Relaxed structures from a DFT study of HNMe2 adsorbed on bare cubic TaN(100), distorted

They can include metastable forms and reference structures, such as a clean host or a free molecule. Learned potentials proposed many of the starting structures, and made any amorphous part.

A slab (C2H7N49Ta48), relaxed in r2SCAN+rVV10 with the first 32 atoms held:
106
Lattice="12.4087 0 0 0 12.4087 0 0 0 26" pbc="T T F"
N 0 0 5
N 3.102 0 5
N 6.204 0 5
N 9.306 0 5
Ta 1.551 1.551 5
Ta 4.653 1.551 5
Ta 7.755 1.551 5
Ta 10.858 1.551 5
N 0 3.102 5
N 3.102 3.102 5
N 6.204 3.102 5
N 9.306 3.102 5
Ta 1.551 4.653 5
Ta 4.653 4.653 5
Ta 7.755 4.653 5
Ta 10.858 4.653 5
N 0 6.204 5
N 3.102 6.204 5
N 6.204 6.204 5
N 9.306 6.204 5
Ta 1.551 7.755 5
Ta 4.653 7.755 5
Ta 7.755 7.755 5
Ta 10.858 7.755 5
N 0 9.306 5
N 3.102 9.306 5
N 6.204 9.306 5
N 9.306 9.306 5
Ta 1.551 10.858 5
Ta 4.653 10.858 5
Ta 7.755 10.858 5
Ta 10.858 10.858 5
N 4.597 1.37 7.096
N 10.84 1.382 7.144
N 1.603 1.74 7.103
N 7.768 1.715 7.144
Ta 9.443 3.111 7.114
N 1.592 4.466 7.094
N 7.75 4.482 7.146
N 10.855 4.825 7.144
N 4.639 4.85 7.072
Ta 9.164 6.193 7.116
N 4.611 7.564 7.101
N 10.844 7.582 7.144
N 1.609 7.935 7.107
N 7.776 7.927 7.132
Ta 9.453 9.31 7.114
N 1.599 10.667 7.102
N 7.762 10.679 7.146
N 4.603 11.044 7.102
N 10.856 11.028 7.145
Ta 9.164 12.397 7.113
Ta 0.149 0.001 7.189
Ta 2.881 -0.001 7.161
Ta 3.322 3.124 7.177
Ta 6.05 3.107 7.218
Ta 12.321 3.101 7.227
Ta 0.153 6.206 7.189
Ta 2.899 6.194 7.168
Ta 3.322 9.302 7.16
Ta 6.058 9.302 7.194
Ta 12.327 9.303 7.228
Ta 6.29 12.402 7.224
Ta 6.291 6.197 7.253
Ta 4.778 1.445 9.213
Ta 7.631 1.421 9.241
Ta 1.427 1.634 9.223
Ta 10.985 1.667 9.241
Ta 10.981 4.536 9.242
Ta 1.416 4.572 9.214
Ta 7.647 7.646 9.235
Ta 4.787 7.683 9.225
Ta 1.427 7.844 9.224
Ta 10.988 7.872 9.241
Ta 10.987 10.741 9.243
Ta 1.434 10.778 9.221
Ta 4.778 10.933 9.224
Ta 7.63 10.968 9.244
N 9.32 3.097 9.345
Ta 4.727 4.682 9.304
Ta 7.636 4.777 9.254
N 3.061 6.214 9.342
N 9.301 12.404 9.347
N 3.119 3.081 9.374
N 9.305 6.2 9.353
N 3.14 9.309 9.362
N 9.32 9.309 9.351
N 3.067 12.404 9.361
N 12.378 0 9.542
N 6.263 3.083 9.529
N 12.38 6.207 9.541
N 6.242 9.305 9.55
N 0.02 3.103 9.932
N 6.207 6.227 9.901
N 0.023 9.309 9.929
N 6.187 12.401 9.944
N 4.61 4.582 11.643
H 5.436 5.151 11.839
H 5.732 2.82 11.924
H 3.355 6.265 11.87
H 3.963 2.616 11.983
H 2.545 4.696 12.015
C 4.798 3.26 12.27
C 3.453 5.255 12.262
H 4.815 3.343 13.361
H 3.555 5.281 13.351

A slab (C2H7N49Ta48), relaxed in r2SCAN+rVV10 with the first 32 atoms held:
106
Lattice="12.4087 0 0 0 12.4087 0 0 0 26" pbc="T T F"
N 0 0 5
N 3.102 0 5
N 6.204 0 5
N 9.306 0 5
Ta 1.551 1.551 5
Ta 4.653 1.551 5
Ta 7.755 1.551 5
Ta 10.858 1.551 5
N 0 3.102 5
N 3.102 3.102 5
N 6.204 3.102 5
N 9.306 3.102 5
Ta 1.551 4.653 5
Ta 4.653 4.653 5
Ta 7.755 4.653 5
Ta 10.858 4.653 5
N 0 6.204 5
N 3.102 6.204 5
N 6.204 6.204 5
N 9.306 6.204 5
Ta 1.551 7.755 5
Ta 4.653 7.755 5
Ta 7.755 7.755 5
Ta 10.858 7.755 5
N 0 9.306 5
N 3.102 9.306 5
N 6.204 9.306 5
N 9.306 9.306 5
Ta 1.551 10.858 5
Ta 4.653 10.858 5
Ta 7.755 10.858 5
Ta 10.858 10.858 5
N 4.595 1.37 7.107
N 10.837 1.379 7.131
N 1.591 1.743 7.1
N 7.769 1.723 7.143
Ta 9.449 3.112 7.116
N 1.564 4.455 7.071
N 7.758 4.481 7.144
N 4.611 4.839 7.096
N 10.861 4.825 7.144
Ta 9.169 6.195 7.114
N 4.601 7.565 7.102
N 10.845 7.59 7.145
N 1.607 7.936 7.096
N 7.772 7.924 7.144
Ta 9.449 9.317 7.113
N 1.601 10.671 7.102
N 7.757 10.686 7.146
N 4.604 11.048 7.102
N 10.85 11.035 7.146
Ta 9.16 12.404 7.114
Ta 0.145 0.003 7.194
Ta 2.882 0.004 7.16
Ta 6.286 0.003 7.228
Ta 3.304 3.111 7.168
Ta 6.051 3.099 7.189
Ta 0.154 6.199 7.219
Ta 2.882 6.182 7.176
Ta 6.292 6.204 7.227
Ta 3.322 9.306 7.16
Ta 6.055 9.306 7.189
Ta 12.323 9.313 7.224
Ta 12.32 3.11 7.254
Ta 7.624 1.435 9.241
Ta 4.776 1.464 9.224
Ta 1.417 1.619 9.223
Ta 10.964 1.659 9.234
Ta 4.788 4.736 9.216
Ta 7.632 4.769 9.241
Ta 7.629 7.639 9.241
Ta 4.777 7.674 9.222
Ta 1.427 7.859 9.212
Ta 10.983 7.883 9.243
Ta 10.983 10.745 9.244
Ta 1.426 10.782 9.224
Ta 4.769 10.937 9.221
Ta 7.625 10.974 9.243
N 3.142 3.093 9.343
Ta 10.972 4.53 9.252
Ta 1.477 4.623 9.302
N 9.293 6.209 9.346
N 9.312 9.31 9.347
N 9.306 3.105 9.353
N 3.086 6.224 9.371
N 3.136 9.31 9.362
N 3.064 12.407 9.363
N 9.292 12.405 9.351
N 6.233 3.1 9.541
N 12.35 6.221 9.535
N 6.235 9.306 9.543
N 12.37 0 9.551
N 12.404 3.08 9.891
N 6.184 6.204 9.93
N 0.018 9.313 9.943
N 6.179 12.406 9.929
N 1.556 4.727 11.64
H 0.649 4.29 11.817
H 2.513 2.866 11.911
H 0.708 6.638 11.881
H 2.486 6.572 11.998
H 3.567 4.278 12.06
C 2.575 3.884 12.292
C 1.555 6.066 12.258
H 1.484 5.994 13.348
H 2.441 3.883 13.378

A slab (C2H7N49Ta48), relaxed in r2SCAN+rVV10 with the first 32 atoms held:
106
Lattice="12.4087 0 0 0 12.4087 0 0 0 26" pbc="T T F"
N 0 0 5
N 3.102 0 5
N 6.204 0 5
N 9.306 0 5
Ta 1.551 1.551 5
Ta 4.653 1.551 5
Ta 7.755 1.551 5
Ta 10.858 1.551 5
N 0 3.102 5
N 3.102 3.102 5
N 6.204 3.102 5
N 9.306 3.102 5
Ta 1.551 4.653 5
Ta 4.653 4.653 5
Ta 7.755 4.653 5
Ta 10.858 4.653 5
N 0 6.204 5
N 3.102 6.204 5
N 6.204 6.204 5
N 9.306 6.204 5
Ta 1.551 7.755 5
Ta 4.653 7.755 5
Ta 7.755 7.755 5
Ta 10.858 7.755 5
N 0 9.306 5
N 3.102 9.306 5
N 6.204 9.306 5
N 9.306 9.306 5
Ta 1.551 10.858 5
Ta 4.653 10.858 5
Ta 7.755 10.858 5
Ta 10.858 10.858 5
N 4.597 1.37 7.096
N 10.841 1.382 7.144
N 1.603 1.741 7.102
N 7.768 1.716 7.146
Ta 9.444 3.111 7.114
N 1.593 4.467 7.096
N 7.751 4.481 7.144
N 10.854 4.826 7.144
N 4.64 4.851 7.071
Ta 9.164 6.194 7.116
N 4.613 7.563 7.1
N 10.844 7.583 7.143
N 1.609 7.936 7.107
N 7.775 7.927 7.131
Ta 9.453 9.31 7.114
N 1.6 10.667 7.102
N 7.763 10.68 7.146
N 4.603 11.044 7.102
N 10.855 11.028 7.146
Ta 9.163 12.398 7.113
Ta 0.148 0 7.189
Ta 2.881 0 7.16
Ta 3.322 3.125 7.175
Ta 6.05 3.107 7.219
Ta 12.321 3.102 7.228
Ta 0.153 6.207 7.189
Ta 2.9 6.195 7.168
Ta 3.322 9.302 7.159
Ta 6.058 9.303 7.194
Ta 12.327 9.303 7.228
Ta 6.29 12.402 7.224
Ta 6.293 6.196 7.254
Ta 4.777 1.448 9.212
Ta 7.629 1.424 9.243
Ta 1.427 1.632 9.221
Ta 10.983 1.667 9.24
Ta 10.981 4.537 9.241
Ta 1.415 4.57 9.216
Ta 7.649 7.647 9.233
Ta 4.787 7.688 9.222
Ta 1.428 7.842 9.224
Ta 10.989 7.871 9.241
Ta 10.988 10.741 9.243
Ta 1.435 10.777 9.221
Ta 4.778 10.933 9.224
Ta 7.63 10.97 9.244
N 9.32 3.098 9.346
Ta 4.726 4.682 9.302
Ta 7.641 4.775 9.252
N 3.062 6.213 9.343
N 9.3 12.405 9.346
N 3.118 3.082 9.371
N 9.307 6.201 9.353
N 3.14 9.308 9.364
N 9.321 9.309 9.351
N 3.067 12.405 9.362
N 12.377 0 9.543
N 6.263 3.085 9.536
N 12.38 6.206 9.541
N 6.242 9.306 9.551
N 0.02 3.102 9.929
N 6.208 6.225 9.887
N 0.024 9.308 9.929
N 6.186 12.402 9.944
N 4.654 4.577 11.639
H 5.576 4.981 11.813
H 5.435 2.636 11.873
H 3.763 6.47 11.915
H 3.661 2.764 12
H 2.662 5.096 12.071
C 4.61 3.238 12.255
C 3.669 5.454 12.297
H 4.692 3.305 13.345
H 3.81 5.452 13.382

A slab (C2H7N49Ta48), relaxed in r2SCAN+rVV10 with the first 32 atoms held:
106
Lattice="12.4087 0 0 0 12.4087 0 0 0 26" pbc="T T F"
N 0 0 5
N 3.102 0 5
N 6.204 0 5
N 9.306 0 5
Ta 1.551 1.551 5
Ta 4.653 1.551 5
Ta 7.755 1.551 5
Ta 10.858 1.551 5
N 0 3.102 5
N 3.102 3.102 5
N 6.204 3.102 5
N 9.306 3.102 5
Ta 1.551 4.653 5
Ta 4.653 4.653 5
Ta 7.755 4.653 5
Ta 10.858 4.653 5
N 0 6.204 5
N 3.102 6.204 5
N 6.204 6.204 5
N 9.306 6.204 5
Ta 1.551 7.755 5
Ta 4.653 7.755 5
Ta 7.755 7.755 5
Ta 10.858 7.755 5
N 0 9.306 5
N 3.102 9.306 5
N 6.204 9.306 5
N 9.306 9.306 5
Ta 1.551 10.858 5
Ta 4.653 10.858 5
Ta 7.755 10.858 5
Ta 10.858 10.858 5
Ta 2.887 0.013 7.149
N 4.601 1.369 7.105
N 10.837 1.379 7.136
N 7.764 1.719 7.14
N 1.565 1.753 7.109
Ta 9.448 3.115 7.128
N 1.556 4.45 7.103
N 7.749 4.479 7.134
N 4.606 4.832 7.107
N 10.861 4.822 7.115
Ta 9.161 6.189 7.117
N 4.593 7.56 7.105
N 10.838 7.589 7.139
N 1.606 7.939 7.099
N 7.776 7.922 7.148
Ta 9.452 9.319 7.114
N 1.602 10.675 7.104
N 7.755 10.682 7.142
N 4.603 11.044 7.106
N 10.851 11.036 7.15
Ta 9.155 12.401 7.114
Ta 0.14 0.004 7.205
Ta 6.286 -0.001 7.23
Ta 3.3 3.101 7.155
Ta 6.051 3.098 7.19
Ta 0.137 6.202 7.214
Ta 2.885 6.185 7.155
Ta 6.284 6.207 7.228
Ta 3.32 9.303 7.157
Ta 6.06 9.299 7.193
Ta 12.323 9.31 7.226
Ta 12.276 3.11 7.274
Ta 7.622 1.434 9.241
Ta 1.462 1.548 9.211
Ta 4.77 1.474 9.221
Ta 10.96 1.637 9.225
Ta 1.466 4.646 9.202
Ta 4.761 4.734 9.221
Ta 7.603 4.774 9.236
Ta 7.618 7.644 9.247
Ta 4.763 7.675 9.223
Ta 1.435 7.843 9.217
Ta 10.985 7.896 9.245
Ta 1.429 10.788 9.223
Ta 10.981 10.753 9.247
Ta 4.765 10.94 9.225
Ta 7.627 10.97 9.241
N 9.285 3.086 9.331
Ta 10.942 4.547 9.308
N 9.31 9.312 9.347
N 3.134 3.103 9.351
N 3.059 6.217 9.395
N 9.284 6.203 9.353
N 3.134 9.31 9.359
N 3.065 12.397 9.39
N 9.294 12.406 9.354
N 6.223 3.102 9.543
N 12.37 6.228 9.534
N 6.229 9.307 9.546
N 12.371 12.404 9.585
N 0.085 3.077 9.732
N 6.174 6.206 9.93
N 0.026 9.312 9.924
N 6.178 12.407 9.922
N 10.739 4.724 11.63
H 10.256 5.624 11.65
H 8.897 3.707 11.822
H 0.181 5.675 11.953
H 10.328 2.753 12.231
C 9.871 3.742 12.308
H 0.147 3.934 12.316
C 11.999 4.869 12.386
H 9.751 3.996 13.366
H 11.797 5.09 13.439

A slab (C2H7N49Ta48), relaxed in rev-vdW-DF2 with the first 32 atoms held:
106
Lattice="12.4534 0 0 0 12.4534 0 0 0 26.0936" pbc="T T F"
N 0 0 5.018
N 3.113 0 5.018
N 6.226 0 5.018
N 9.339 0 5.018
Ta 1.557 1.557 5.018
Ta 4.67 1.557 5.018
Ta 7.783 1.557 5.018
Ta 10.897 1.557 5.018
N 0 3.113 5.018
N 3.113 3.113 5.018
N 6.226 3.113 5.018
N 9.339 3.113 5.018
Ta 1.557 4.67 5.018
Ta 4.67 4.67 5.018
Ta 7.783 4.67 5.018
Ta 10.897 4.67 5.018
N 0 6.226 5.018
N 3.113 6.226 5.018
N 6.226 6.226 5.018
N 9.339 6.226 5.018
Ta 1.557 7.783 5.018
Ta 4.67 7.783 5.018
Ta 7.783 7.783 5.018
Ta 10.897 7.783 5.018
N 0 9.339 5.018
N 3.113 9.339 5.018
N 6.226 9.339 5.018
N 9.339 9.339 5.018
Ta 1.557 10.897 5.018
Ta 4.67 10.897 5.018
Ta 7.783 10.897 5.018
Ta 10.897 10.897 5.018
N 1.579 1.74 7.143
N 1.557 4.485 7.106
N 4.649 4.851 7.144
N 4.641 7.602 7.148
N 1.592 7.96 7.141
N 1.589 10.715 7.149
N 4.645 11.08 7.146
Ta 0.128 0 7.241
Ta 2.929 0.001 7.177
Ta 9.199 0.002 7.165
N 4.634 1.385 7.152
N 10.885 1.388 7.155
N 7.795 1.728 7.163
Ta 3.288 3.126 7.186
Ta 6.093 3.113 7.23
Ta 9.482 3.118 7.164
N 7.791 4.502 7.166
N 10.9 4.838 7.16
Ta 2.927 6.21 7.199
Ta 9.204 6.223 7.16
N 10.889 7.62 7.168
N 7.798 7.95 7.165
Ta 3.306 9.341 7.179
Ta 6.096 9.34 7.23
Ta 9.483 9.347 7.158
N 7.789 10.733 7.166
N 10.889 11.067 7.167
Ta 6.323 0.006 7.257
Ta 12.35 3.12 7.28
Ta 0.143 6.218 7.259
Ta 6.327 6.227 7.256
Ta 12.356 9.345 7.252
Ta 1.458 1.54 9.262
Ta 4.763 1.523 9.267
Ta 7.686 1.473 9.275
Ta 10.972 1.627 9.272
Ta 10.967 4.578 9.278
Ta 1.513 4.684 9.337
Ta 4.78 4.706 9.261
Ta 7.69 4.754 9.276
Ta 4.763 7.749 9.266
Ta 7.687 7.7 9.274
Ta 1.466 7.837 9.251
Ta 10.995 7.876 9.275
Ta 10.989 10.82 9.277
Ta 1.465 10.881 9.268
Ta 4.753 10.929 9.263
Ta 7.683 10.981 9.277
N 3.152 3.107 9.398
N 9.326 3.112 9.419
N 3.103 6.25 9.44
N 9.34 6.232 9.411
N 3.146 9.344 9.424
N 9.336 9.342 9.409
N 9.338 12.447 9.422
N 3.08 12.45 9.437
N 6.253 3.112 9.607
N 12.402 6.24 9.587
N 6.252 9.342 9.605
N 12.414 12.449 9.635
N 0.027 3.1 9.725
N 6.201 6.229 9.814
N 0.031 9.35 9.81
N 6.193 12.452 9.804
N 1.49 4.72 11.684
H 0.524 4.383 11.818
H 2.226 2.747 11.949
H 0.835 6.717 11.935
H 2.601 6.459 12.131
H 3.43 4.038 12.18
C 1.605 6.044 12.337
C 2.384 3.753 12.361
H 2.195 3.741 13.447
H 1.468 5.957 13.428

A slab (C2H7N49Ta48), relaxed in vdW-DF2 with the first 32 atoms held:
106
Lattice="12.7711 0 0 0 12.7711 0 0 0 26.7592" pbc="T T F"
N 0 0 5.146
N 3.193 0 5.146
N 6.385 0 5.146
N 9.578 0 5.146
Ta 1.596 1.596 5.146
Ta 4.789 1.596 5.146
Ta 7.981 1.596 5.146
Ta 11.175 1.596 5.146
N 0 3.193 5.146
N 3.193 3.193 5.146
N 6.385 3.193 5.146
N 9.578 3.193 5.146
Ta 1.596 4.789 5.146
Ta 4.789 4.789 5.146
Ta 7.981 4.789 5.146
Ta 11.175 4.789 5.146
N 0 6.385 5.146
N 3.193 6.385 5.146
N 6.385 6.385 5.146
N 9.578 6.385 5.146
Ta 1.596 7.981 5.146
Ta 4.789 7.981 5.146
Ta 7.981 7.981 5.146
Ta 11.175 7.981 5.146
N 0 9.578 5.146
N 3.193 9.578 5.146
N 6.385 9.578 5.146
N 9.578 9.578 5.146
Ta 1.596 11.175 5.146
Ta 4.789 11.175 5.146
Ta 7.981 11.175 5.146
Ta 11.175 11.175 5.146
N 4.725 1.392 7.329
N 11.109 1.489 7.341
N 1.66 1.798 7.326
Ta 9.658 3.324 7.33
N 1.626 4.602 7.293
N 4.739 4.955 7.319
Ta 9.51 6.256 7.331
N 4.721 7.772 7.328
N 1.656 8.179 7.319
Ta 9.653 9.706 7.329
N 1.648 11.006 7.326
N 4.738 11.341 7.328
Ta 9.493 12.644 7.327
Ta 0.181 0.033 7.404
Ta 2.952 0.011 7.378
N 8.037 1.701 7.353
Ta 3.425 3.18 7.387
Ta 6.202 3.16 7.403
N 7.895 4.627 7.378
N 11.269 4.951 7.388
Ta 0.188 6.403 7.435
Ta 2.947 6.378 7.398
N 11.125 7.885 7.354
N 8.034 8.081 7.354
Ta 6.2 9.544 7.403
Ta 3.434 9.562 7.375
N 7.887 11.005 7.386
N 11.256 11.347 7.384
Ta 12.729 3.219 7.516
Ta 6.435 6.371 7.504
Ta 12.715 9.608 7.502
Ta 6.434 12.754 7.506
Ta 7.833 1.431 9.542
Ta 4.938 1.458 9.546
Ta 11.305 1.751 9.528
Ta 4.961 4.882 9.537
Ta 4.942 7.844 9.549
Ta 7.838 7.823 9.54
Ta 1.441 8.146 9.527
Ta 11.313 8.152 9.538
Ta 1.448 11.09 9.549
Ta 4.931 11.268 9.547
Ta 1.424 1.746 9.552
N 3.211 3.185 9.588
N 9.615 3.206 9.601
Ta 11.333 4.647 9.586
Ta 1.505 4.745 9.631
Ta 7.852 4.925 9.566
N 3.197 6.381 9.611
N 9.547 6.394 9.595
N 3.202 9.585 9.589
N 9.602 9.59 9.601
Ta 11.315 11.048 9.571
Ta 7.837 11.302 9.571
N 3.185 12.758 9.586
N 9.54 12.765 9.601
N 12.732 0.024 9.788
N 6.427 3.169 9.787
N 12.71 6.431 9.792
N 6.417 9.553 9.792
N 12.741 3.165 10.32
N 6.376 6.369 10.3
N 0.01 9.601 10.303
N 6.366 12.755 10.296
N 1.627 4.824 12.054
H 0.834 4.2 12.235
H 2.985 3.197 12.275
H 0.386 6.521 12.362
H 3.711 4.805 12.462
H 2.131 6.84 12.475
C 2.834 4.194 12.685
C 1.336 6.135 12.723
H 2.715 4.134 13.771
H 1.296 6.014 13.809
